Relaxed point defects in ThGe (Pnma)

Each is one defect in a periodic cell, named by the atoms that it adds and removes. Nearby atoms may have rearranged, and its site needn't be the most stable one. Unless it was free, the lattice is the bulk crystal's, which may come from another functional.

One Th vacancy (Ge24Th23), relaxed in r2SCAN:
47
Lattice="-7.8906 0 5.9878 -15.7812 0 0 -31.5624 -13.1457 0" pbc="T T T"
Th -37.98 -12.05 0.681
Ge -27.952 -9.801 0.803
Th -30.11 -7.65 0.822
Th -22.234 -7.681 0.811
Th -22.234 -3.274 0.811
Th -14.328 -3.304 0.822
Ge -12.171 -1.153 0.803
Ge -35.863 -9.841 0.899
Ge -4.3 -1.113 0.899
Ge -27.943 -5.477 0.973
Ge -20.091 -5.477 0.968
Ge -39.798 -9.924 2.013
Ge -31.87 -9.883 2.043
Ge -24.013 -5.477 2.049
Ge -16.089 -1.071 2.043
Ge -8.236 -1.031 2.013
Th -41.986 -12.05 2.06
Th -34.046 -12.05 2.089
Ge -16.16 -5.477 2.057
Th -34.077 -7.677 2.189
Th -26.136 -7.683 2.195
Th -26.136 -3.272 2.195
Th -18.296 -3.278 2.189
Ge -39.168 -12.05 3.731
Th -29.063 -9.859 3.692
Th -13.282 -1.095 3.692
Ge -47.012 -12.05 3.816
Th -36.955 -9.923 3.794
Th -29.049 -5.477 3.823
Th -21.184 -5.477 3.831
Th -21.174 -1.031 3.794
Ge -31.206 -7.664 3.922
Ge -15.425 -3.291 3.922
Ge -39.082 -7.702 3.968
Ge -23.301 -3.253 3.968
Ge -50.866 -12.05 4.917
Ge -43.032 -12.05 4.902
Ge -27.267 -7.718 5.043
Ge -27.267 -3.237 5.043
Th -32.988 -9.879 5.121
Ge -35.165 -7.711 5.074
Ge -19.383 -3.243 5.074
Th -17.207 -1.076 5.121
Th -40.883 -9.885 5.161
Th -33.013 -5.477 5.168
Th -25.125 -5.477 5.172
Th -25.102 -1.07 5.161

One Ge vacancy (Ge23Th24), relaxed in r2SCAN:
47
Lattice="-7.8906 0 5.9878 -15.7812 0 0 -31.5624 -13.1457 0" pbc="T T T"
Th -30.123 -12.05 0.819
Th -30.115 -7.666 0.809
Th -22.237 -7.675 0.806
Th -22.237 -3.28 0.806
Th -14.334 -3.289 0.809
Th -37.992 -12.05 0.855
Ge -35.863 -9.86 0.935
Ge -4.3 -1.095 0.935
Ge -27.975 -9.859 0.955
Ge -27.969 -5.477 0.961
Ge -20.095 -5.477 0.954
Ge -12.193 -1.096 0.955
Ge -39.811 -9.865 2.046
Ge -24.028 -5.477 2.047
Ge -16.133 -5.477 2.047
Ge -8.249 -1.089 2.046
Th -34.042 -12.05 2.145
Ge -31.89 -9.881 2.102
Ge -16.108 -1.074 2.102
Th -41.964 -12.05 2.169
Th -34.072 -7.669 2.157
Th -26.175 -7.678 2.168
Th -26.175 -3.276 2.168
Th -18.291 -3.286 2.157
Th -36.95 -9.877 3.798
Th -29.091 -9.873 3.823
Th -29.069 -5.477 3.812
Th -21.163 -5.477 3.827
Th -21.169 -1.078 3.798
Th -13.31 -1.082 3.823
Ge -39.102 -7.669 3.938
Ge -31.218 -7.67 3.91
Ge -23.321 -3.286 3.938
Ge -15.437 -3.285 3.91
Ge -39.105 -12.05 3.977
Ge -50.876 -12.05 4.996
Ge -43.057 -12.05 5.037
Ge -35.14 -7.701 5.033
Ge -27.28 -7.691 5.016
Ge -27.28 -3.264 5.016
Ge -19.359 -3.253 5.033
Th -40.9 -9.861 5.183
Th -32.978 -9.839 5.161
Th -33.013 -5.477 5.163
Th -25.138 -5.477 5.163
Th -25.119 -1.093 5.183
Th -17.196 -1.116 5.161
